Relaxed structures from a DFT study of N2O adsorbed on Ru(0001) precovered with 1.3 dmpd per nm²

They can include metastable forms and reference structures, such as a clean host or a free molecule. Learned potentials proposed many of the starting structures, and made any amorphous part.

A slab (C14H22N2ORu100), relaxed in rev-vdW-DF2 with the first 50 atoms held:
139
Lattice="13.5531 0 0 -6.7765 11.7373 0 0 0 25" pbc="T T F"
Ru 0 1.565 6
Ru 2.711 1.565 6
Ru 5.421 1.565 6
Ru 8.132 1.565 6
Ru 10.842 1.565 6
Ru -1.355 3.912 6
Ru 1.355 3.912 6
Ru 4.066 3.912 6
Ru 6.777 3.912 6
Ru 9.487 3.912 6
Ru -2.711 6.26 6
Ru 0 6.26 6
Ru 2.711 6.26 6
Ru 5.421 6.26 6
Ru 8.132 6.26 6
Ru -4.066 8.607 6
Ru -1.355 8.607 6
Ru 1.355 8.607 6
Ru 4.066 8.607 6
Ru 6.776 8.607 6
Ru -5.421 10.955 6
Ru -2.711 10.955 6
Ru 0 10.955 6
Ru 2.711 10.955 6
Ru 5.421 10.955 6
Ru 1.355 0.782 8.138
Ru 4.066 0.782 8.138
Ru 6.777 0.782 8.138
Ru 9.487 0.782 8.138
Ru 12.198 0.782 8.138
Ru 0 3.13 8.138
Ru 2.711 3.13 8.138
Ru 5.421 3.13 8.138
Ru 8.132 3.13 8.138
Ru 10.843 3.13 8.138
Ru -1.355 5.477 8.138
Ru 1.355 5.477 8.138
Ru 4.066 5.477 8.138
Ru 6.777 5.477 8.138
Ru 9.487 5.477 8.138
Ru -2.711 7.825 8.138
Ru 0 7.825 8.138
Ru 2.711 7.825 8.138
Ru 5.421 7.825 8.138
Ru 8.132 7.825 8.138
Ru -4.066 10.172 8.138
Ru -1.355 10.172 8.138
Ru 1.355 10.172 8.138
Ru 4.066 10.172 8.138
Ru 6.777 10.172 8.138
Ru 8.131 1.55 10.229
Ru -1.355 3.912 10.223
Ru 8.129 6.257 10.247
Ru -5.428 10.964 10.232
Ru 0.001 1.57 10.283
Ru 2.706 1.563 10.273
Ru 5.424 1.57 10.291
Ru 10.831 1.56 10.296
Ru 1.353 3.909 10.27
Ru 4.066 3.909 10.292
Ru 6.769 3.914 10.273
Ru 9.503 3.911 10.274
Ru -2.71 6.27 10.287
Ru 0.013 6.251 10.279
Ru 2.715 6.261 10.252
Ru 5.427 6.259 10.276
Ru -4.064 8.617 10.263
Ru -1.351 8.601 10.273
Ru 1.367 8.591 10.28
Ru 4.066 8.613 10.279
Ru 6.788 8.607 10.279
Ru -2.711 10.949 10.265
Ru 0.002 10.938 10.267
Ru 2.714 10.969 10.289
Ru 5.409 10.953 10.282
Ru 1.367 0.774 12.338
Ru 4.082 0.783 12.327
Ru 12.166 0.761 12.33
Ru 2.738 3.074 12.349
Ru 8.15 3.146 12.31
Ru 10.875 3.137 12.337
Ru -1.359 5.487 12.337
Ru 6.755 5.482 12.34
Ru 9.504 5.458 12.341
Ru -2.666 7.822 12.346
Ru -0.029 7.856 12.333
Ru 5.418 7.866 12.318
Ru 1.36 10.113 12.326
Ru -1.312 10.173 12.33
Ru 4.058 10.183 12.34
Ru 6.755 10.18 12.348
Ru 6.69 0.705 12.361
Ru 9.51 0.778 12.445
Ru 0.012 3.097 12.429
Ru 5.467 3.112 12.429
Ru 4.118 5.479 12.357
Ru 2.735 7.854 12.367
Ru -4.044 10.19 12.414
Ru 1.38 5.508 12.474
Ru 8.121 7.788 12.466
N 7.96 1.555 13.635
C -1.123 3.977 14.13
C 2.758 6.232 14.09
C 8.193 6.19 14.092
C -5.327 10.686 14.155
N 7.635 2.7 14.337
H -1.241 5.105 14.271
H 3.706 5.632 14.33
H 9.193 5.661 14.305
C -4.273 8.397 14.346
H 7.192 10.228 14.292
O 6.271 2.899 14.363
C 1.382 4.21 14.373
H 2.912 7.286 14.45
C 0.162 3.412 14.547
H 2.323 3.617 14.518
H 7.382 5.525 14.48
H -3.283 7.878 14.471
C -4.186 9.853 14.527
H 11.539 3.481 14.569
C 1.512 5.637 14.589
C 8.113 7.57 14.587
H -5.329 11.695 14.602
H 0.566 7.478 15.211
H 6.045 7.528 15.213
H -0.601 1.536 15.322
H -2.158 9.896 15.278
H -2.967 11.479 15.28
C -3.123 10.402 15.445
H 1.162 1.777 15.533
C 0.183 2.279 15.539
C 0.678 6.437 15.556
C 7.02 7.901 15.57
H -0.322 6.017 15.716
H 6.927 8.974 15.77
H 1.189 6.457 16.536
H 7.241 7.401 16.53
H -3.41 10.247 16.502
H 0.019 2.667 16.562

A slab (C14H22N2ORu100), relaxed in rev-vdW-DF2 with the first 50 atoms held:
139
Lattice="13.5531 0 0 -6.7765 11.7373 0 0 0 25" pbc="T T F"
Ru 0 1.565 6
Ru 2.711 1.565 6
Ru 5.421 1.565 6
Ru 8.132 1.565 6
Ru 10.842 1.565 6
Ru -1.355 3.912 6
Ru 1.355 3.912 6
Ru 4.066 3.912 6
Ru 6.777 3.912 6
Ru 9.487 3.912 6
Ru -2.711 6.26 6
Ru 0 6.26 6
Ru 2.711 6.26 6
Ru 5.421 6.26 6
Ru 8.132 6.26 6
Ru -4.066 8.607 6
Ru -1.355 8.607 6
Ru 1.355 8.607 6
Ru 4.066 8.607 6
Ru 6.776 8.607 6
Ru -5.421 10.955 6
Ru -2.711 10.955 6
Ru 0 10.955 6
Ru 2.711 10.955 6
Ru 5.421 10.955 6
Ru 1.355 0.782 8.138
Ru 4.066 0.782 8.138
Ru 6.777 0.782 8.138
Ru 9.487 0.782 8.138
Ru 12.198 0.782 8.138
Ru 0 3.13 8.138
Ru 2.711 3.13 8.138
Ru 5.421 3.13 8.138
Ru 8.132 3.13 8.138
Ru 10.843 3.13 8.138
Ru -1.355 5.477 8.138
Ru 1.355 5.477 8.138
Ru 4.066 5.477 8.138
Ru 6.777 5.477 8.138
Ru 9.487 5.477 8.138
Ru -2.711 7.825 8.138
Ru 0 7.825 8.138
Ru 2.711 7.825 8.138
Ru 5.421 7.825 8.138
Ru 8.132 7.825 8.138
Ru -4.066 10.172 8.138
Ru -1.355 10.172 8.138
Ru 1.355 10.172 8.138
Ru 4.066 10.172 8.138
Ru 6.777 10.172 8.138
Ru 4.072 3.917 10.229
Ru -2.706 10.952 10.247
Ru -0.009 1.565 10.266
Ru 2.715 1.574 10.264
Ru 5.411 1.558 10.275
Ru 8.127 1.556 10.276
Ru 10.844 1.56 10.271
Ru -1.363 3.915 10.279
Ru 1.358 3.903 10.275
Ru 6.785 3.917 10.275
Ru 9.482 3.914 10.264
Ru -2.705 6.253 10.254
Ru -0.002 6.261 10.291
Ru 2.713 6.255 10.275
Ru 5.416 6.262 10.282
Ru 8.13 6.262 10.278
Ru -4.067 8.606 10.272
Ru -1.346 8.608 10.278
Ru 1.357 8.604 10.276
Ru 4.066 8.608 10.274
Ru 6.771 8.605 10.272
Ru -0.004 10.946 10.276
Ru 2.714 10.948 10.283
Ru 5.419 10.95 10.279
Ru -5.422 10.954 10.281
Ru 1.304 0.786 12.342
Ru 6.795 0.765 12.323
Ru 12.236 0.755 12.336
Ru 0 3.12 12.325
Ru 5.448 3.132 12.34
Ru 8.101 3.094 12.343
Ru 1.325 5.482 12.33
Ru 6.75 5.491 12.324
Ru -2.703 7.811 12.344
Ru 0.017 7.828 12.34
Ru 2.71 7.824 12.338
Ru 5.413 7.815 12.336
Ru 1.359 10.17 12.338
Ru 4.075 10.161 12.344
Ru 6.769 10.167 12.333
Ru 9.478 0.742 12.353
Ru 2.694 3.146 12.43
Ru 10.843 3.092 12.415
Ru -1.301 5.472 12.351
Ru 4.064 5.503 12.356
Ru 9.437 5.502 12.446
Ru 8.117 7.856 12.352
Ru -1.319 10.137 12.361
Ru -4.088 10.168 12.353
Ru 4.097 0.748 12.474
C 9.521 2.502 14.139
C 4.04 3.713 14.112
C -3.997 7.008 14.123
C -2.74 10.942 14.099
H 8.488 2.958 14.286
H 5.087 3.265 14.254
H -2.984 7.492 14.342
H -3.735 10.427 14.336
C 2.994 1.424 14.381
C 10.604 4.776 14.367
H 2.007 0.922 14.536
C 2.923 2.88 14.55
C 10.658 3.324 14.541
H 4.051 4.736 14.55
H -1.964 5.282 14.525
H 8.75 7.664 14.523
H -1.907 10.277 14.454
C 4.16 0.585 14.585
H 9.51 1.483 14.581
C 9.438 5.613 14.568
H 6.239 0.477 15.169
H 11.904 1.698 15.245
H 7.362 5.711 15.165
H 1.68 4.481 15.319
H -0.926 3.324 15.396
C 5.289 0.907 15.531
H 0.999 2.839 15.501
C 11.69 2.754 15.473
C 1.925 3.429 15.532
C 8.318 5.293 15.527
H 5.431 1.984 15.68
H 8.184 4.219 15.698
N 7.538 9.419 16.104
N 7.2 10.499 16.201
O -6.701 11.634 16.284
H 5.071 0.462 16.519
H 11.338 2.821 16.52
H 8.539 5.761 16.503
H 2.328 3.363 16.561

A slab (C14H22N2ORu100), relaxed in rev-vdW-DF2 with the first 50 atoms held:
139
Lattice="13.5531 0 0 -6.7765 11.7373 0 0 0 27.5" pbc="T T F"
Ru 0 1.565 6
Ru 2.711 1.565 6
Ru 5.421 1.565 6
Ru 8.132 1.565 6
Ru 10.842 1.565 6
Ru -1.355 3.912 6
Ru 1.355 3.912 6
Ru 4.066 3.912 6
Ru 6.777 3.912 6
Ru 9.487 3.912 6
Ru -2.711 6.26 6
Ru 0 6.26 6
Ru 2.711 6.26 6
Ru 5.421 6.26 6
Ru 8.132 6.26 6
Ru -4.066 8.607 6
Ru -1.355 8.607 6
Ru 1.355 8.607 6
Ru 4.066 8.607 6
Ru 6.776 8.607 6
Ru -5.421 10.955 6
Ru -2.711 10.955 6
Ru 0 10.955 6
Ru 2.711 10.955 6
Ru 5.421 10.955 6
Ru 1.355 0.782 8.138
Ru 4.066 0.782 8.138
Ru 6.777 0.782 8.138
Ru 9.487 0.782 8.138
Ru 12.198 0.782 8.138
Ru 0 3.13 8.138
Ru 2.711 3.13 8.138
Ru 5.421 3.13 8.138
Ru 8.132 3.13 8.138
Ru 10.843 3.13 8.138
Ru -1.355 5.477 8.138
Ru 1.355 5.477 8.138
Ru 4.066 5.477 8.138
Ru 6.777 5.477 8.138
Ru 9.487 5.477 8.138
Ru -2.711 7.825 8.138
Ru 0 7.825 8.138
Ru 2.711 7.825 8.138
Ru 5.421 7.825 8.138
Ru 8.132 7.825 8.138
Ru -4.066 10.172 8.138
Ru -1.355 10.172 8.138
Ru 1.355 10.172 8.138
Ru 4.066 10.172 8.138
Ru 6.777 10.172 8.138
Ru -0.002 6.257 10.249
Ru 0.004 1.564 10.263
Ru 2.709 1.567 10.29
Ru 5.42 1.563 10.27
Ru 8.128 1.565 10.28
Ru 10.843 1.573 10.275
Ru -1.351 3.916 10.288
Ru 1.36 3.901 10.272
Ru 4.067 3.906 10.278
Ru 6.778 3.906 10.275
Ru 9.483 3.917 10.282
Ru -2.711 6.258 10.264
Ru 2.71 6.261 10.274
Ru 5.421 6.26 10.278
Ru 8.14 6.26 10.271
Ru -4.078 8.607 10.251
Ru -1.36 8.608 10.265
Ru 1.365 8.61 10.26
Ru 4.064 8.602 10.262
Ru 6.773 8.606 10.274
Ru -5.432 10.959 10.286
Ru -2.713 10.957 10.276
Ru -0.002 10.954 10.279
Ru 2.707 10.952 10.282
Ru 5.413 10.962 10.27
Ru 4.059 0.804 12.341
Ru 6.778 0.778 12.342
Ru 9.433 0.78 12.333
Ru 2.728 3.119 12.338
Ru 5.423 3.121 12.341
Ru 8.126 3.13 12.34
Ru -1.353 5.495 12.338
Ru 1.418 5.455 12.348
Ru 4.113 5.459 12.329
Ru 6.794 5.469 12.337
Ru 9.469 5.467 12.334
Ru 5.422 7.787 12.348
Ru 8.131 7.787 12.325
Ru 4.019 10.135 12.348
Ru -4.074 10.178 12.322
Ru 1.37 10.206 12.329
Ru 1.4 0.782 12.353
Ru 12.148 0.806 12.44
Ru 0.002 3.148 12.361
Ru 10.835 3.167 12.363
Ru -2.737 7.845 12.432
Ru 0.009 7.838 12.366
Ru 2.676 7.758 12.392
Ru 6.77 10.137 12.421
Ru -1.369 10.199 12.356
C -1.314 2.341 14.129
C 5.441 9.561 14.142
C 1.637 6.874 14.203
C -2.405 9.118 14.217
H 1.449 5.752 14.336
C -0.866 7.093 14.307
H -1.504 9.813 14.292
H 4.4 10.01 14.281
C 13.286 0.11 14.371
H -0.312 2.828 14.371
H -0.894 5.97 14.414
H 0.715 0.621 14.529
H 11.425 2.994 14.527
C -2.18 7.717 14.532
C 0.437 7.684 14.513
C 6.57 10.396 14.546
C 12.116 0.942 14.562
H 5.436 8.545 14.589
H -3.25 9.593 14.731
H 2.516 7.08 14.839
H 10.031 1.025 15.142
H 1.443 9.529 15.063
H -3.111 5.919 15.294
H 7.798 8.784 15.297
H -4.148 7.356 15.376
C 10.987 0.613 15.508
C -3.113 7.005 15.482
C 0.668 8.845 15.454
C 7.584 9.842 15.511
H -5.03 10.414 15.465
H -0.231 9.433 15.666
H 4.079 11.276 15.677
H 1.036 8.444 16.418
H 11.199 1.078 16.489
H -2.79 7.169 16.528
H 7.201 9.914 16.547
N -2.622 10.042 17.67
N -2.815 9.555 18.678
O -3.016 9.043 19.732

A slab (C14H22N2ORu100), relaxed in rev-vdW-DF2 with the first 50 atoms held:
139
Lattice="13.5531 0 0 -6.7765 11.7373 0 0 0 27.5" pbc="T T F"
Ru 0 1.565 6
Ru 2.711 1.565 6
Ru 5.421 1.565 6
Ru 8.132 1.565 6
Ru 10.842 1.565 6
Ru -1.355 3.912 6
Ru 1.355 3.912 6
Ru 4.066 3.912 6
Ru 6.777 3.912 6
Ru 9.487 3.912 6
Ru -2.711 6.26 6
Ru 0 6.26 6
Ru 2.711 6.26 6
Ru 5.421 6.26 6
Ru 8.132 6.26 6
Ru -4.066 8.607 6
Ru -1.355 8.607 6
Ru 1.355 8.607 6
Ru 4.066 8.607 6
Ru 6.776 8.607 6
Ru -5.421 10.955 6
Ru -2.711 10.955 6
Ru 0 10.955 6
Ru 2.711 10.955 6
Ru 5.421 10.955 6
Ru 1.355 0.782 8.138
Ru 4.066 0.782 8.138
Ru 6.777 0.782 8.138
Ru 9.487 0.782 8.138
Ru 12.198 0.782 8.138
Ru 0 3.13 8.138
Ru 2.711 3.13 8.138
Ru 5.421 3.13 8.138
Ru 8.132 3.13 8.138
Ru 10.843 3.13 8.138
Ru -1.355 5.477 8.138
Ru 1.355 5.477 8.138
Ru 4.066 5.477 8.138
Ru 6.777 5.477 8.138
Ru 9.487 5.477 8.138
Ru -2.711 7.825 8.138
Ru 0 7.825 8.138
Ru 2.711 7.825 8.138
Ru 5.421 7.825 8.138
Ru 8.132 7.825 8.138
Ru -4.066 10.172 8.138
Ru -1.355 10.172 8.138
Ru 1.355 10.172 8.138
Ru 4.066 10.172 8.138
Ru 6.777 10.172 8.138
Ru 4.072 3.917 10.23
Ru -2.706 10.952 10.247
Ru -0.009 1.565 10.267
Ru 2.715 1.574 10.265
Ru 5.41 1.558 10.276
Ru 8.127 1.557 10.276
Ru 10.844 1.56 10.27
Ru -1.363 3.914 10.279
Ru 1.358 3.904 10.275
Ru 6.785 3.916 10.276
Ru 9.482 3.915 10.264
Ru -2.706 6.253 10.255
Ru -0.002 6.261 10.291
Ru 2.713 6.255 10.274
Ru 5.417 6.262 10.282
Ru 8.131 6.263 10.279
Ru -4.068 8.606 10.272
Ru -1.346 8.608 10.278
Ru 1.358 8.604 10.276
Ru 4.066 8.608 10.274
Ru 6.771 8.606 10.273
Ru -0.004 10.946 10.277
Ru 2.714 10.948 10.283
Ru 5.419 10.95 10.279
Ru -5.422 10.954 10.283
Ru 1.305 0.787 12.343
Ru 6.796 0.767 12.322
Ru 12.237 0.757 12.334
Ru 0.002 3.12 12.325
Ru 5.448 3.133 12.341
Ru 8.102 3.094 12.343
Ru 1.325 5.483 12.33
Ru 6.749 5.491 12.323
Ru -2.702 7.811 12.344
Ru 0.017 7.827 12.34
Ru 2.71 7.824 12.338
Ru 5.414 7.815 12.335
Ru 1.36 10.169 12.338
Ru 4.074 10.161 12.343
Ru 6.769 10.168 12.335
Ru 9.479 0.743 12.352
Ru 2.695 3.147 12.432
Ru 10.844 3.091 12.417
Ru -1.3 5.472 12.351
Ru 4.065 5.503 12.355
Ru 9.438 5.502 12.448
Ru 8.118 7.856 12.355
Ru -1.318 10.137 12.362
Ru -4.087 10.168 12.355
Ru 4.096 0.749 12.477
C 9.523 2.499 14.141
C 4.041 3.71 14.115
C -4 7.005 14.124
C -2.735 10.942 14.095
H 8.489 2.955 14.287
H 5.088 3.259 14.256
H -2.991 7.491 14.347
H -3.733 10.431 14.337
C 2.993 1.42 14.384
C 10.603 4.775 14.367
H -1.901 10.275 14.446
H 2.009 0.913 14.541
C 10.659 3.323 14.542
H -1.966 5.282 14.529
H 8.741 7.662 14.516
C 4.163 0.585 14.586
H 9.511 1.479 14.582
C 2.923 2.877 14.553
H 4.053 4.731 14.555
C 9.434 5.609 14.567
H 6.262 0.558 15.122
H 7.35 5.675 15.148
H 11.908 1.701 15.253
H 1.676 4.48 15.31
H -0.928 3.33 15.403
C 5.295 0.908 15.527
H 1 2.838 15.508
C 11.69 2.757 15.479
C 1.925 3.431 15.533
C 8.313 5.284 15.524
H 5.377 1.98 15.743
H 8.2 4.211 15.713
H 5.129 0.381 16.485
H 11.335 2.826 16.524
H 8.517 5.772 16.494
H 2.332 3.38 16.561
N 3.85 2.596 18.922
N 3.948 1.474 19.067
O 4.055 0.298 19.214
